Relaxed structures: Cmcm TaB(010) on Pnma Ca3SiO(001)

6 cells of TaB(010) on 1 of Ca3SiO(001), with [100] along [100]; the film is strained by +1.3% and −0.8% in the plane and +0.0% along its normal. The learned potential PET-MAD placed the film on the substrate, for up to three pairs of terminations. DFT then relaxed up to 6 Å on each side of the interface, with the rest of the substrate held and the rest of the film rigid, and the same atoms of each slab alone.

The interface (36 B, 42 Ca, 14 O, 14 Si and 36 Ta atoms), relaxed in r2SCAN+rVV10:
142
Lattice="6.6321 0 0 0 9.3745 0 0 0 50.4" pbc="T T F"
Ca 1.152 0.004 7.227
Ca 1.152 4.689 7.226
Ca 3.467 7.03 8.296
O 3.128 4.707 8.423
O 3.129 9.352 8.424
Ca 3.38 2.344 8.476
Si 0.096 2.345 8.597
Si 0.126 7.03 8.662
Ca 5.114 4.732 9.882
Ca 5.112 9.329 9.883
Ca 1.83 4.803 10.313
Ca 1.83 9.254 10.314
Ca 6.631 2.343 11.613
O 0.003 0.012 11.786
Si 3.334 2.347 11.767
O 0.004 4.675 11.786
Si 3.387 7.031 11.77
Ca 6.562 7.031 11.917
Ca 4.93 0.155 13.372
Ca 4.93 4.532 13.372
Ca 1.614 0.155 13.46
Ca 1.614 4.532 13.46
Ca 3.313 7.031 14.861
O 3.316 0 15.079
Si 6.616 2.344 15.076
O 3.316 4.687 15.079
Si 0.016 7.031 15.082
Ca 3.319 2.344 15.297
Ca 5.019 4.842 16.698
Ca 5.019 9.219 16.698
Ca 1.702 4.842 16.786
Ca 1.702 9.219 16.786
Ca 0.003 2.344 18.187
O 0 0 18.405
Si 3.3 2.344 18.408
O 0 4.687 18.405
Si 3.333 7.031 18.402
Ca 6.629 7.031 18.623
Ca 4.93 0.155 20.024
Ca 4.93 4.532 20.024
Ca 1.614 0.155 20.112
Ca 1.614 4.532 20.112
Ca 3.313 7.031 21.513
O 3.316 0 21.731
Si 6.616 2.344 21.728
O 3.316 4.687 21.731
Si 0.016 7.031 21.734
Ca 3.319 2.344 21.949
Ca 1.702 4.842 23.438
Ca 5.019 4.842 23.35
Ca 1.702 9.219 23.438
Ca 5.019 9.219 23.35
Ca 0.111 2.344 24.89
Si 3.264 2.346 24.896
O 6.62 4.732 25.042
O 6.619 9.333 25.041
Si 3.309 7.032 25.062
Ca 6.572 7.032 25.337
Ca 4.735 0.232 26.518
Ca 4.737 4.458 26.52
Ca 1.601 4.694 26.944
Ca 1.6 9.372 26.949
Si 6.602 2.347 27.91
O 3.436 0.102 28.364
O 3.438 4.596 28.366
Si 0.092 7.037 28.62
Ca 3.182 7.026 28.905
Ca 2.758 2.348 29.049
Ca 5.436 0.23 29.486
Ca 5.443 4.465 29.489
Ta 0.346 7.045 31.397
B 2.041 5.486 31.732
B 2.041 8.607 31.732
B 2.044 2.36 31.849
B 5.341 2.359 31.759
B 5.352 5.497 31.842
B 5.353 8.594 31.844
Ta 0.395 0.787 32.285
Ta 3.679 0.799 32.305
Ta 0.396 3.932 32.288
Ta 3.678 3.92 32.304
Ta 3.696 7.047 32.276
Ta 5.343 2.36 34.145
Ta 2.005 5.501 34.109
Ta 5.367 5.497 34.134
Ta 2.005 8.593 34.109
Ta 5.367 8.597 34.135
Ta 2.037 2.36 34.171
B 0.371 0.793 34.81
B 3.69 0.778 34.811
B 0.371 3.926 34.81
B 3.69 3.941 34.81
B 3.686 7.047 34.807
B 0.373 7.047 34.944
B 0.369 2.36 35.92
B 3.693 2.36 35.921
B 0.375 5.494 35.931
B 3.684 5.492 35.893
B 0.375 8.601 35.931
B 3.684 8.602 35.893
Ta 2.027 0.789 36.636
Ta 5.35 0.79 36.639
Ta 2.027 3.931 36.635
Ta 5.35 3.93 36.638
Ta 2.037 7.047 36.657
Ta 5.338 7.047 36.661
Ta 0.371 2.36 38.447
Ta 3.687 2.36 38.447
Ta 0.371 5.485 38.447
Ta 3.687 5.485 38.447
Ta 0.371 8.61 38.447
Ta 3.687 8.61 38.447
B 2.029 0.797 39.168
B 5.345 0.797 39.168
B 2.029 3.922 39.168
B 5.345 3.922 39.168
B 2.029 7.047 39.168
B 5.345 7.047 39.168
B 2.029 2.359 40.242
B 5.346 2.359 40.242
B 2.029 5.484 40.242
B 5.346 5.484 40.242
B 2.029 8.609 40.242
B 5.346 8.609 40.242
Ta 0.372 0.796 40.921
Ta 3.688 0.796 40.921
Ta 0.372 3.921 40.921
Ta 3.688 3.921 40.921
Ta 0.372 7.046 40.921
Ta 3.688 7.046 40.921
Ta 2.03 2.359 42.826
Ta 5.346 2.359 42.826
Ta 2.03 5.484 42.826
Ta 5.346 5.484 42.826
Ta 2.03 8.608 42.826
Ta 5.346 8.608 42.826
B 0.373 0.796 43.2
B 3.689 0.796 43.2
B 0.373 3.921 43.2
B 3.689 3.921 43.2
B 0.373 7.046 43.2
B 3.689 7.046 43.2

The strained slab of Cmcm TaB(010) alone (36 B and 36 Ta atoms), relaxed in r2SCAN+rVV10:
72
Lattice="6.6321 0 0 0 9.3745 0 0 0 25.6" pbc="T T F"
B 2.026 2.363 7.063
B 5.342 2.363 7.063
B 2.026 5.487 7.063
B 5.342 5.487 7.063
B 2.026 8.612 7.063
B 5.342 8.612 7.063
Ta 0.367 0.8 7.496
Ta 3.683 0.8 7.496
Ta 0.367 3.925 7.496
Ta 3.683 3.925 7.496
Ta 0.367 7.05 7.496
Ta 3.683 7.05 7.496
Ta 2.025 2.363 9.409
Ta 5.341 2.363 9.409
Ta 2.025 5.487 9.409
Ta 5.341 5.487 9.409
Ta 2.025 8.612 9.409
Ta 5.341 8.612 9.409
B 0.367 0.8 10.074
B 3.683 0.8 10.074
B 0.367 3.925 10.074
B 3.683 3.925 10.074
B 0.367 7.05 10.074
B 3.683 7.05 10.074
B 0.367 2.363 11.177
B 3.683 2.363 11.177
B 0.367 5.488 11.177
B 3.683 5.488 11.177
B 0.367 8.612 11.177
B 3.683 8.612 11.177
Ta 2.025 0.8 11.904
Ta 5.341 0.8 11.904
Ta 2.025 3.925 11.904
Ta 5.341 3.925 11.904
Ta 2.025 7.05 11.904
Ta 5.341 7.05 11.904
Ta 0.367 2.363 13.705
Ta 3.683 2.363 13.705
Ta 0.367 5.488 13.705
Ta 3.683 5.488 13.705
Ta 0.367 8.612 13.705
Ta 3.683 8.612 13.705
B 2.025 0.8 14.426
B 5.341 0.8 14.426
B 2.025 3.925 14.426
B 5.341 3.925 14.426
B 2.025 7.05 14.426
B 5.341 7.05 14.426
B 2.026 2.362 15.501
B 5.342 2.362 15.501
B 2.026 5.487 15.501
B 5.342 5.487 15.501
B 2.026 8.612 15.501
B 5.342 8.612 15.501
Ta 0.368 0.799 16.179
Ta 3.684 0.799 16.179
Ta 0.368 3.924 16.179
Ta 3.684 3.924 16.179
Ta 0.368 7.049 16.179
Ta 3.684 7.049 16.179
Ta 2.027 2.362 18.085
Ta 5.343 2.362 18.085
Ta 2.027 5.486 18.085
Ta 5.343 5.486 18.085
Ta 2.027 8.611 18.085
Ta 5.343 8.611 18.085
B 0.37 0.799 18.458
B 3.686 0.799 18.458
B 0.37 3.924 18.458
B 3.686 3.924 18.458
B 0.37 7.049 18.458
B 3.686 7.049 18.458

The interface (36 B, 42 Ca, 14 O, 14 Si and 36 Ta atoms), relaxed in r2SCAN+rVV10:
142
Lattice="6.6321 0 0 0 9.3745 0 0 0 50.4" pbc="T T F"
Ca 5.509 0.002 7.217
Ca 5.507 4.69 7.216
Ca 3.151 7.032 8.264
O 3.513 4.712 8.407
O 3.512 9.352 8.409
Ca 3.257 2.344 8.456
Si 6.549 2.344 8.6
Si 6.537 7.031 8.658
Ca 1.56 4.731 9.93
Ca 1.562 9.33 9.932
Ca 4.836 4.816 10.272
Ca 4.836 9.242 10.272
Ca 0.013 2.344 11.614
O 6.618 0.011 11.794
Si 3.271 2.345 11.767
O 6.618 4.675 11.794
Si 3.259 7.034 11.777
Ca 0.081 7.031 11.925
Ca 4.93 0.155 13.378
Ca 4.93 4.532 13.378
Ca 1.614 0.155 13.466
Ca 1.614 4.532 13.466
Ca 3.313 7.031 14.867
O 3.316 0 15.085
Si 6.616 2.344 15.082
O 3.316 4.687 15.085
Si 0.016 7.031 15.088
Ca 3.319 2.344 15.302
Ca 5.019 4.842 16.704
Ca 5.019 9.219 16.704
Ca 1.702 4.842 16.792
Ca 1.702 9.219 16.792
Ca 0.003 2.344 18.193
O 0 0 18.411
Si 3.3 2.344 18.414
O 0 4.687 18.411
Si 3.333 7.031 18.408
Ca 6.629 7.031 18.628
Ca 4.93 0.155 20.03
Ca 4.93 4.532 20.03
Ca 1.614 0.155 20.118
Ca 1.614 4.532 20.118
Ca 3.313 7.031 21.519
O 3.316 0 21.737
Si 6.616 2.344 21.734
O 3.316 4.687 21.737
Si 0.016 7.031 21.74
Ca 3.319 2.344 21.954
Ca 1.702 4.842 23.444
Ca 5.019 4.842 23.356
Ca 1.702 9.219 23.444
Ca 5.019 9.219 23.356
Si 3.372 2.344 24.907
Ca 6.519 2.344 24.894
O 0.03 4.73 25.048
O 0.03 9.333 25.048
Si 3.358 7.03 25.076
Ca 0.051 7.031 25.348
Ca 1.881 0.242 26.558
Ca 1.881 4.445 26.558
Ca 5.013 0.002 26.927
Ca 5.013 4.687 26.927
Si 0.018 2.344 27.917
O 3.191 0.101 28.382
O 3.191 4.587 28.382
Si 6.539 7.032 28.63
Ca 3.453 7.033 28.915
Ca 3.877 2.344 29.067
Ca 1.181 0.23 29.507
Ca 1.181 4.459 29.507
Ta 6.273 7.034 31.409
B 4.577 5.473 31.746
B 4.577 8.594 31.746
B 1.276 2.347 31.777
B 4.573 2.347 31.866
B 1.265 5.485 31.859
B 1.265 8.582 31.859
Ta 2.938 0.786 32.32
Ta 6.221 0.774 32.302
Ta 2.938 3.907 32.32
Ta 6.221 3.919 32.303
Ta 2.921 7.034 32.29
Ta 4.612 5.488 34.124
Ta 4.612 8.579 34.124
Ta 1.274 2.347 34.161
Ta 4.58 2.347 34.187
Ta 1.25 5.485 34.15
Ta 1.25 8.583 34.15
B 2.927 0.765 34.826
B 6.245 0.78 34.826
B 2.927 3.928 34.826
B 6.245 3.913 34.826
B 2.93 7.034 34.823
B 6.243 7.034 34.96
B 2.924 2.347 35.936
B 6.247 2.347 35.936
B 2.932 5.479 35.908
B 6.241 5.48 35.947
B 2.932 8.589 35.908
B 6.241 8.588 35.947
Ta 1.266 0.777 36.654
Ta 4.589 0.776 36.651
Ta 1.266 3.917 36.654
Ta 4.589 3.917 36.651
Ta 1.279 7.034 36.676
Ta 4.579 7.034 36.673
Ta 2.929 2.347 38.462
Ta 6.245 2.347 38.462
Ta 2.929 5.472 38.462
Ta 6.245 5.472 38.462
Ta 2.929 8.597 38.462
Ta 6.245 8.597 38.462
B 1.271 0.784 39.183
B 4.587 0.784 39.183
B 1.271 3.909 39.183
B 4.587 3.909 39.183
B 1.271 7.034 39.183
B 4.587 7.034 39.183
B 1.272 2.346 40.258
B 4.588 2.346 40.258
B 1.272 5.471 40.258
B 4.588 5.471 40.258
B 1.272 8.596 40.258
B 4.588 8.596 40.258
Ta 2.93 0.783 40.936
Ta 6.246 0.783 40.936
Ta 2.93 3.908 40.936
Ta 6.246 3.908 40.936
Ta 2.93 7.033 40.936
Ta 6.246 7.033 40.936
Ta 1.272 2.346 42.842
Ta 4.589 2.346 42.842
Ta 1.272 5.471 42.842
Ta 4.589 5.471 42.842
Ta 1.272 8.595 42.842
Ta 4.589 8.595 42.842
B 2.931 0.783 43.215
B 6.247 0.783 43.215
B 2.931 3.908 43.215
B 6.247 3.908 43.215
B 2.931 7.033 43.215
B 6.247 7.033 43.215

The interface (36 B, 42 Ca, 14 O, 14 Si and 36 Ta atoms), relaxed in r2SCAN+rVV10:
142
Lattice="6.6321 0 0 0 9.3745 0 0 0 50.4" pbc="T T F"
Ca 1.152 0.004 7.376
Ca 1.152 4.689 7.375
Ca 3.467 7.03 8.445
Ca 3.38 2.344 8.625
O 3.128 4.707 8.571
O 3.129 9.352 8.572
Si 0.096 2.345 8.746
Si 0.126 7.03 8.811
Ca 5.114 4.732 10.031
Ca 5.112 9.329 10.032
Ca 1.83 4.803 10.462
Ca 1.83 9.254 10.463
Ca 6.631 2.343 11.762
O 0.003 0.012 11.935
Si 3.334 2.347 11.916
O 0.004 4.675 11.935
Si 3.387 7.031 11.919
Ca 6.562 7.031 12.066
Ca 4.93 0.155 13.521
Ca 4.93 4.532 13.521
Ca 1.614 0.155 13.608
Ca 1.614 4.532 13.608
Ca 3.313 7.031 15.01
O 3.316 0 15.228
Si 6.616 2.344 15.225
O 3.316 4.687 15.228
Si 0.016 7.031 15.23
Ca 3.319 2.344 15.445
Ca 5.019 4.842 16.847
Ca 5.019 9.219 16.847
Ca 1.702 4.842 16.934
Ca 1.702 9.219 16.934
Ca 0.003 2.344 18.336
O 0 0 18.554
Si 3.3 2.344 18.556
O 0 4.687 18.554
Si 3.333 7.031 18.551
Ca 6.629 7.031 18.771
Ca 4.93 0.155 20.173
Ca 4.93 4.532 20.173
Ca 1.614 0.155 20.261
Ca 1.614 4.532 20.261
Ca 3.313 7.031 21.662
O 3.316 0 21.88
Si 6.616 2.344 21.877
O 3.316 4.687 21.88
Si 0.016 7.031 21.882
Ca 3.319 2.344 22.097
Ca 5.019 4.842 23.499
Ca 5.019 9.219 23.499
Ca 1.702 4.842 23.586
Ca 1.702 9.219 23.586
Ca 6.608 2.345 24.936
Si 3.308 7.032 25.037
O 6.592 0.03 25.244
Si 3.216 2.345 25.221
O 6.592 4.66 25.244
Ca 0.137 7.032 25.394
Ca 4.608 4.782 26.563
Ca 4.608 9.284 26.562
Ca 1.387 0.231 27.247
Ca 1.387 4.464 27.248
Si 6.596 7.036 28.334
O 3.36 0.034 28.36
O 3.36 4.661 28.361
Ca 2.849 7.035 28.723
Ca 3.309 2.348 28.886
Si 0.063 2.351 29.669
Ca 5.177 5.076 29.727
Ca 5.178 8.998 29.727
Ta 0.387 0.905 31.938
Ta 0.385 3.801 31.94
Ta 0.458 7.041 31.856
Ta 3.576 7.04 32.019
Ta 3.595 0.85 32.073
Ta 3.595 3.857 32.073
B 5.34 5.458 32.616
B 5.34 8.623 32.616
B 5.311 2.354 32.821
B 1.966 5.464 32.798
B 1.966 8.617 32.798
B 1.973 2.353 32.884
B 5.338 7.041 33.591
B 5.317 0.787 33.708
B 5.316 3.92 33.709
B 1.973 0.788 33.808
B 1.973 3.92 33.807
B 1.975 7.041 33.776
Ta 0.325 2.354 34.535
Ta 3.644 2.353 34.545
Ta 0.324 5.484 34.479
Ta 3.65 5.478 34.488
Ta 0.324 8.598 34.479
Ta 3.65 8.604 34.488
Ta 1.985 0.784 36.347
Ta 5.303 0.783 36.346
Ta 1.985 3.923 36.347
Ta 5.303 3.924 36.346
Ta 1.987 7.041 36.337
Ta 5.302 7.041 36.327
B 0.329 2.353 37.067
B 3.645 2.353 37.067
B 0.329 5.478 37.067
B 3.645 5.478 37.067
B 0.329 8.603 37.067
B 3.645 8.603 37.067
B 0.329 0.791 38.107
B 3.645 0.791 38.107
B 0.329 3.916 38.107
B 3.645 3.916 38.107
B 0.329 7.041 38.107
B 3.645 7.041 38.107
Ta 1.988 2.354 38.832
Ta 5.304 2.354 38.832
Ta 1.988 5.479 38.832
Ta 5.304 5.479 38.832
Ta 1.988 8.604 38.832
Ta 5.304 8.604 38.832
Ta 0.331 0.79 40.642
Ta 3.647 0.79 40.642
Ta 0.331 3.915 40.642
Ta 3.647 3.915 40.642
Ta 0.331 7.04 40.642
Ta 3.647 7.04 40.642
B 1.988 2.354 41.399
B 5.304 2.354 41.399
B 1.988 5.479 41.399
B 5.304 5.479 41.399
B 1.988 8.604 41.399
B 5.304 8.604 41.399
B 1.988 0.791 42.379
B 5.304 0.791 42.379
B 1.988 3.916 42.379
B 5.304 3.916 42.379
B 1.988 7.041 42.379
B 5.304 7.041 42.379
Ta 0.33 2.352 43.129
Ta 3.646 2.352 43.129
Ta 0.33 5.477 43.129
Ta 3.646 5.477 43.129
Ta 0.33 8.602 43.129
Ta 3.646 8.602 43.129

The strained slab of Cmcm TaB(010) alone (36 B and 36 Ta atoms), relaxed in r2SCAN+rVV10:
72
Lattice="6.6321 0 0 0 9.3745 0 0 0 25.6" pbc="T T F"
Ta 0.316 0.794 7.235
Ta 3.632 0.795 7.234
Ta 0.316 3.923 7.234
Ta 3.631 3.922 7.234
Ta 0.316 7.045 7.232
Ta 3.632 7.045 7.232
B 1.974 2.358 7.96
B 5.29 2.358 7.959
B 1.974 5.483 7.961
B 5.29 5.483 7.961
B 1.974 8.608 7.961
B 5.29 8.608 7.961
B 1.974 0.796 8.949
B 5.29 0.796 8.948
B 1.974 3.921 8.949
B 5.29 3.921 8.948
B 1.974 7.045 8.948
B 5.29 7.045 8.947
Ta 0.316 2.358 9.708
Ta 3.632 2.358 9.709
Ta 0.316 5.483 9.709
Ta 3.632 5.483 9.709
Ta 0.316 8.608 9.709
Ta 3.632 8.608 9.709
Ta 1.974 0.796 11.564
Ta 5.29 0.796 11.564
Ta 1.974 3.921 11.564
Ta 5.29 3.921 11.564
Ta 1.974 7.046 11.564
Ta 5.29 7.046 11.564
B 0.316 2.358 12.283
B 3.632 2.358 12.283
B 0.316 5.483 12.283
B 3.632 5.483 12.283
B 0.316 8.608 12.283
B 3.632 8.608 12.283
B 0.316 0.796 13.323
B 3.632 0.796 13.323
B 0.316 3.921 13.323
B 3.632 3.921 13.323
B 0.316 7.046 13.323
B 3.632 7.046 13.323
Ta 1.974 2.359 14.048
Ta 5.29 2.359 14.048
Ta 1.974 5.484 14.048
Ta 5.29 5.484 14.048
Ta 1.974 8.608 14.048
Ta 5.29 8.608 14.048
Ta 0.318 0.795 15.858
Ta 3.634 0.795 15.858
Ta 0.318 3.92 15.858
Ta 3.634 3.92 15.858
Ta 0.318 7.044 15.858
Ta 3.634 7.044 15.858
B 1.975 2.359 16.615
B 5.291 2.359 16.615
B 1.975 5.484 16.615
B 5.291 5.484 16.615
B 1.975 8.609 16.615
B 5.291 8.609 16.615
B 1.974 0.796 17.595
B 5.291 0.796 17.595
B 1.974 3.921 17.595
B 5.291 3.921 17.595
B 1.974 7.046 17.595
B 5.291 7.046 17.595
Ta 0.317 2.357 18.345
Ta 3.633 2.357 18.345
Ta 0.317 5.482 18.345
Ta 3.633 5.482 18.345
Ta 0.317 8.607 18.345
Ta 3.633 8.607 18.345
